Na2WO2F4 (C2/m)

Na2WO2F4 was built from K2WO2F4 (C2/m; itself a constructed crystal) by replacing K by Na.

We optimised the atoms and lattice with plane-wave r2SCAN, keeping the symmetry. For comparison we relaxed it with the hybrid HSE06 and PBEsol.

Computing times, on virtual CPUs of a shared AMD EPYC server
Method | k-points | One run
r2SCAN | 5×5×5 | 43 s on 1 CPU
PBEsol | 5×5×5 | 28 s on 1 CPU
r2SCAN+D3(BJ) | 5×5×5 | 22 s on 1 CPU
HSE06 | 3×3×3 | 35 s on 1 CPU
r2SCAN0+SOC | 3×3×3 | 2.9 min on 2 CPUs
One run is the wall time to compute the 9-atom cell from scratch, at fixed geometry with those k-points, plus any analysis of its bands, orbitals and charges, which differs between methods. Semilocal runs correct the energies, forces and stresses of HSE06 and r2SCAN0+SOC for a coarse k-mesh, and a single run's time leaves them out.

An atom moved by 1.2 Å as the cell relaxed, so its bonds may not be those that it was built with. The cell's proportions changed by 46% as it relaxed. A machine-learned potential finds that this structure, once disturbed, distorts and gains at least 29 meV per atom. Spin-orbit coupling is left out of the properties listed below, though the crystal holds W. The HSE06 k-mesh is coarse, which can put its gap about 0.05 eV off.

Property | r2SCAN | HSE06 | PBEsol
Band gap (eV) | 2.95 | 4.34 | 2.56
Formation energy (eV/atom) | −2.639 | −2.498 | −2.460
Volume per atom (Å³) | 14.99 | 15.83 | 15.45
Long-wavelength refractive index | 1.52 | n/a | 1.54
Highest TO phonon at Γ (cm⁻¹) | 900 | 932 | 881

In r2SCAN the gap is nearly direct; the valence edge is mainly O p; the conduction edge is mainly W d and F p.

At 0 K, r2SCAN finds it unstable, with imaginary vibration at the zone centre (down to 110i cm⁻¹).

The crystal is monoclinic (C2/m). Its primitive cell in POSCAR format:
Na2WO2F4
1.0
5.6294 -2.6368 -0.8514
5.6294 2.6368 -0.8514
-1.0997 0 4.7107
O F Na W
2 4 2 1
Direct
0.1501 0.1501 0.3098
0.8499 0.8499 0.6902
0.8008 0.3188 0.8067
0.1992 0.6812 0.1933
0.6812 0.1992 0.1933
0.3188 0.8008 0.8067
0.3614 0.3614 0.4978
0.6386 0.6386 0.5022
0 0 0